Relaxed structures: Pm-3m ScPt3(111) on P3121 AlAsO4(0001)

3 cells of ScPt3(111) on 4 of AlAsO4(0001), with [1-21] along [11-20]; the film is strained by +1.9% and +1.9% in the plane and −1.2% along its normal. The learned potential PET-MAD placed the film on the substrate, for up to three pairs of terminations. DFT then relaxed up to 6 Å on each side of the interface, with the rest of the substrate held and the rest of the film rigid, and the same atoms of each slab alone.

The strained slab of Pm-3m ScPt3(111) alone (54 Pt and 18 Sc atoms), relaxed in r2SCAN+rVV10:
72
Lattice="9.917 0 0 -4.9585 8.5884 0 0 0 25.6" pbc="T T F"
Pt 3.959 0.923 7.203
Sc 8.881 0.923 7.163
Pt 6.395 2.342 7.192
Pt 1.424 2.387 7.203
Pt -0.999 3.786 7.203
Sc 3.922 3.785 7.163
Pt 1.436 5.205 7.192
Pt 6.383 5.25 7.203
Sc -1.037 6.648 7.163
Pt 3.959 6.649 7.203
Pt -3.522 8.068 7.192
Pt 1.424 8.112 7.203
Pt 0.615 0.922 9.425
Sc 5.577 0.926 9.382
Pt 3.098 2.358 9.426
Pt 8.055 2.352 9.425
Sc 0.618 3.789 9.382
Pt 5.573 3.785 9.425
Pt -1.861 5.221 9.426
Pt 3.096 5.215 9.425
Pt 0.615 6.648 9.425
Sc 5.577 6.652 9.382
Pt -1.863 8.078 9.425
Pt 3.098 8.084 9.426
Sc 2.271 0.927 11.667
Pt 7.23 0.927 11.667
Pt -0.208 2.358 11.667
Pt 4.751 2.358 11.667
Pt 2.271 3.79 11.667
Sc 7.23 3.79 11.667
Pt -0.208 5.221 11.667
Pt 4.751 5.221 11.667
Pt -2.687 6.652 11.667
Sc 2.271 6.652 11.667
Pt -0.208 8.084 11.667
Pt 4.751 8.084 11.667
Pt 3.924 0.927 13.934
Sc 8.883 0.927 13.934
Pt 1.445 2.358 13.934
Pt 6.404 2.358 13.934
Pt -1.034 3.79 13.934
Sc 3.924 3.79 13.934
Pt 1.445 5.221 13.934
Pt 6.404 5.221 13.934
Sc -1.034 6.652 13.934
Pt 3.924 6.652 13.934
Pt -3.514 8.084 13.934
Pt 1.445 8.084 13.934
Pt 0.624 0.926 16.177
Sc 5.576 0.925 16.208
Pt 3.097 2.354 16.178
Pt 8.055 2.362 16.179
Sc 0.618 3.787 16.208
Pt 5.582 3.789 16.177
Pt -1.862 5.217 16.178
Pt 3.096 5.225 16.179
Pt 0.624 6.652 16.177
Sc 5.576 6.65 16.208
Pt -1.863 8.088 16.179
Pt 3.097 8.079 16.178
Sc 2.274 0.926 18.438
Pt 7.188 0.927 18.418
Pt 4.773 2.322 18.417
Pt -0.183 2.396 18.418
Pt 2.229 3.79 18.418
Sc 7.232 3.788 18.438
Pt -0.185 5.185 18.417
Pt 4.775 5.259 18.418
Pt -2.729 6.653 18.418
Sc 2.274 6.651 18.438
Pt 4.773 8.048 18.417
Pt -0.183 8.121 18.418
